Relaxed structures: I4/mmm Sr2TiO4(001) on I4/mmm Ba2ZrO4(001)

5 cells of Sr2TiO4(001) on 4 of Ba2ZrO4(001), with [120] along [010]; the film is strained by −3.6% and −3.6% in the plane and +2.7% along its normal. The learned potential PET-MAD placed the film on the substrate, for up to three pairs of terminations. DFT then relaxed up to 6 Å on each side of the interface, with the rest of the substrate held and the rest of the film rigid, and the same atoms of each slab alone.

The interface (24 Ba, 108 O, 30 Sr, 15 Ti and 12 Zr atoms), relaxed in r2SCAN+rVV10:
189
Lattice="8.3632 0 0 0 8.3632 0 0 0 50.4" pbc="T T F"
O 4.17 0.004 6.63
O 8.352 0.004 6.63
O 4.17 4.186 6.63
O 8.352 4.186 6.63
Ba 2.094 2.093 6.748
Ba 6.276 2.093 6.748
Ba 2.094 6.275 6.748
Ba 6.276 6.275 6.748
Zr 4.179 0.002 8.694
Zr 8.36 0.002 8.694
O 4.175 2.093 8.7
O 8.357 2.093 8.7
O 2.086 4.179 8.698
Zr 4.179 4.184 8.694
O 6.268 4.179 8.698
Zr 8.36 4.184 8.694
O 4.175 6.275 8.7
O 8.357 6.275 8.7
O 2.086 8.36 8.698
O 6.268 8.36 8.698
Ba 2.088 2.091 10.703
Ba 6.269 2.091 10.703
Ba 2.088 6.273 10.703
Ba 6.269 6.273 10.703
O 4.176 0.008 10.845
O 8.358 0.008 10.845
O 4.176 4.19 10.845
O 8.358 4.19 10.845
O 2.091 2.091 13.308
O 6.272 2.091 13.308
O 2.091 6.272 13.308
O 6.272 6.272 13.308
Ba 0 0 13.444
Ba 4.182 0 13.444
Ba 0 4.182 13.444
Ba 4.182 4.182 13.444
O 2.091 0 15.426
O 6.272 0 15.426
O 0 2.091 15.426
Zr 2.091 2.091 15.426
O 4.182 2.091 15.426
Zr 6.272 2.091 15.426
O 2.091 4.182 15.426
O 6.272 4.182 15.426
O 0 6.272 15.426
Zr 2.091 6.272 15.426
O 4.182 6.272 15.426
Zr 6.272 6.272 15.426
Ba 0 0 17.409
Ba 4.182 0 17.409
Ba 0 4.182 17.409
Ba 4.182 4.182 17.409
O 2.091 2.091 17.545
O 6.272 2.091 17.545
O 2.091 6.272 17.545
O 6.272 6.272 17.545
O 0.099 0.028 20.03
O 4.087 4.174 20.018
O 8.354 4.316 20.02
O 4.23 8.298 20.025
Ba 6.285 2.044 20.151
Ba 2.07 2.06 20.162
Ba 2.072 6.287 20.158
Ba 6.31 6.283 20.153
O 8.318 2.138 22.014
O 4.189 2.049 22.08
Zr 4.155 4.125 22.103
O 6.225 4.213 22.064
Zr 8.317 4.183 22.132
Zr 4.234 8.315 22.144
O 6.326 8.29 22.085
Zr 0.038 0.026 22.211
O 2.15 0.003 22.209
O 2.052 4.154 22.212
O 4.134 6.226 22.219
O 0.074 6.309 22.208
Ba 6.359 2.159 24.089
Ba 1.974 5.975 24.079
Ba 6.056 6.206 24.126
O 4.468 0.039 24.233
O 0.12 0.409 24.226
Ba 2.354 1.877 24.166
O 4.151 4.037 24.241
O 8.125 4.357 24.229
O 6.465 2.483 26.718
O 3.004 0.966 26.844
O 1.596 4.315 26.847
O 4.899 5.965 26.819
Sr 5.487 0.072 26.892
Sr 0.496 1.547 26.936
Sr 4.043 3.532 26.851
Sr 7.491 4.902 26.878
O 8.151 7.412 26.923
Sr 2.332 6.792 27.177
O 8.182 3.349 28.741
O 7.31 0.864 28.815
O 4.811 1.73 28.8
Ti 1.496 4.208 28.828
O 5.691 4.227 28.778
Ti 4.857 5.897 28.849
Ti 8.131 7.529 28.834
O 3.99 7.59 28.821
O 1.458 0.042 28.884
Ti 3.125 0.921 28.859
Ti 6.483 2.537 28.89
O 2.314 2.566 28.936
O 3.171 5.075 28.873
O 0.645 5.874 28.935
O 6.483 6.738 28.984
Sr 5.651 0.021 30.768
Sr 0.644 1.691 30.767
O 6.498 2.559 30.846
Sr 3.963 3.408 30.766
Sr 7.357 5.072 30.774
Sr 2.301 6.731 30.784
O 3.17 0.878 30.896
O 1.462 4.206 30.91
O 4.812 5.875 30.898
O 8.166 7.588 30.943
O 5.656 0.038 33.27
O 0.638 1.711 33.27
O 3.983 3.384 33.27
O 7.329 5.056 33.27
O 2.311 6.729 33.27
Sr 3.148 0.876 33.398
Sr 6.494 2.549 33.398
Sr 1.476 4.221 33.398
Sr 4.821 5.894 33.398
Sr 8.166 7.567 33.398
O 1.473 0.038 35.308
Ti 5.657 0.039 35.307
O 7.329 0.875 35.308
Ti 0.639 1.712 35.307
O 4.818 1.711 35.308
O 2.311 2.548 35.308
Ti 3.985 3.384 35.307
O 8.164 3.383 35.308
O 5.656 4.22 35.308
O 3.146 5.056 35.308
Ti 7.33 5.057 35.307
O 0.638 5.893 35.308
Ti 2.312 6.73 35.307
O 6.491 6.729 35.308
O 3.983 7.566 35.308
Sr 3.148 0.876 37.216
Sr 6.493 2.549 37.216
Sr 1.475 4.221 37.216
Sr 4.821 5.894 37.216
Sr 8.166 7.567 37.216
O 5.656 0.04 37.347
O 0.638 1.712 37.347
O 3.983 3.385 37.347
O 7.329 5.058 37.347
O 2.311 6.73 37.347
O 3.144 0.875 39.725
O 6.489 2.547 39.725
O 1.471 4.22 39.725
O 4.816 5.892 39.725
O 8.162 7.565 39.725
Sr 5.657 0.041 39.85
Sr 0.639 1.713 39.85
Sr 3.985 3.386 39.85
Sr 7.33 5.059 39.85
Sr 2.312 6.731 39.85
O 1.472 0.037 41.763
Ti 3.147 0.876 41.776
O 7.323 0.873 41.763
O 4.817 1.709 41.763
O 2.305 2.545 41.763
Ti 6.492 2.549 41.776
O 8.162 3.382 41.763
Ti 1.474 4.221 41.776
O 5.65 4.218 41.763
O 3.144 5.055 41.763
O 0.632 5.891 41.763
Ti 4.82 5.894 41.776
O 6.49 6.727 41.763
O 3.978 7.563 41.763
Ti 8.165 7.567 41.776
Sr 5.658 0.042 43.639
Sr 0.64 1.715 43.639
Sr 3.985 3.387 43.639
Sr 7.33 5.06 43.639
Sr 2.312 6.732 43.639
O 3.144 0.874 43.768
O 6.489 2.546 43.768
O 1.471 4.219 43.768
O 4.816 5.892 43.768
O 8.162 7.564 43.768

The strained slab of I4/mmm Sr2TiO4(001) alone (60 O, 30 Sr and 15 Ti atoms), relaxed in r2SCAN+rVV10:
105
Lattice="8.3632 0 0 0 8.3632 0 0 0 30.24" pbc="T T F"
O 3.151 0.874 6.659
O 6.496 2.546 6.66
O 1.479 4.22 6.66
O 4.823 5.891 6.66
O 8.169 7.564 6.659
Sr 5.663 0.042 6.788
Sr 0.643 1.714 6.788
Sr 3.989 3.386 6.787
Sr 7.334 5.059 6.79
Sr 2.315 6.732 6.787
O 1.479 0.035 8.663
Ti 3.152 0.876 8.651
O 7.331 0.872 8.663
O 4.825 1.707 8.664
O 2.313 2.545 8.664
Ti 6.497 2.548 8.653
O 8.17 3.38 8.664
Ti 1.48 4.221 8.653
O 5.658 4.217 8.664
O 3.152 5.053 8.665
O 0.64 5.89 8.665
Ti 4.824 5.894 8.65
O 6.497 6.725 8.665
O 3.985 7.563 8.662
Ti 8.171 7.567 8.654
Sr 5.661 0.039 10.577
Sr 0.645 1.713 10.577
Sr 3.989 3.385 10.576
Sr 7.333 5.059 10.578
Sr 2.318 6.731 10.578
O 3.15 0.874 10.702
O 6.496 2.547 10.702
O 1.478 4.219 10.702
O 4.823 5.893 10.703
O 8.169 7.566 10.702
O 5.661 0.039 13.083
O 0.643 1.711 13.083
O 3.989 3.384 13.083
O 7.334 5.057 13.083
O 2.316 6.729 13.083
Sr 3.154 0.876 13.211
Sr 6.499 2.549 13.211
Sr 1.481 4.222 13.211
Sr 4.826 5.894 13.211
Sr 8.172 7.567 13.211
O 1.478 0.038 15.121
Ti 5.663 0.039 15.12
O 7.334 0.875 15.121
Ti 0.645 1.712 15.12
O 4.824 1.711 15.121
O 2.316 2.548 15.121
Ti 3.99 3.385 15.12
O 8.169 3.383 15.121
O 5.661 4.221 15.121
O 3.151 5.056 15.121
Ti 7.335 5.057 15.12
O 0.643 5.893 15.121
Ti 2.317 6.73 15.12
O 6.496 6.729 15.121
O 3.989 7.566 15.121
Sr 3.153 0.876 17.029
Sr 6.499 2.549 17.029
Sr 1.481 4.222 17.029
Sr 4.826 5.894 17.029
Sr 8.171 7.567 17.029
O 5.661 0.04 17.16
O 0.643 1.712 17.16
O 3.989 3.385 17.16
O 7.334 5.058 17.16
O 2.316 6.73 17.16
O 3.149 0.875 19.538
O 6.494 2.547 19.538
O 1.476 4.22 19.538
O 4.822 5.893 19.538
O 8.167 7.565 19.538
Sr 5.662 0.041 19.663
Sr 0.644 1.714 19.663
Sr 3.99 3.386 19.663
Sr 7.335 5.059 19.663
Sr 2.317 6.731 19.663
O 1.477 0.037 21.577
Ti 3.152 0.876 21.589
O 7.328 0.873 21.577
O 4.822 1.71 21.577
O 2.31 2.545 21.577
Ti 6.498 2.549 21.589
O 8.168 3.382 21.577
Ti 1.48 4.221 21.589
O 5.656 4.218 21.577
O 3.15 5.055 21.577
O 0.638 5.891 21.577
Ti 4.825 5.894 21.589
O 6.495 6.728 21.577
O 3.983 7.563 21.577
Ti 8.17 7.567 21.589
Sr 5.663 0.042 23.452
Sr 0.645 1.715 23.452
Sr 3.99 3.387 23.452
Sr 7.336 5.06 23.452
Sr 2.318 6.733 23.452
O 3.149 0.874 23.581
O 6.494 2.546 23.581
O 1.476 4.219 23.581
O 4.822 5.892 23.581
O 8.167 7.564 23.581
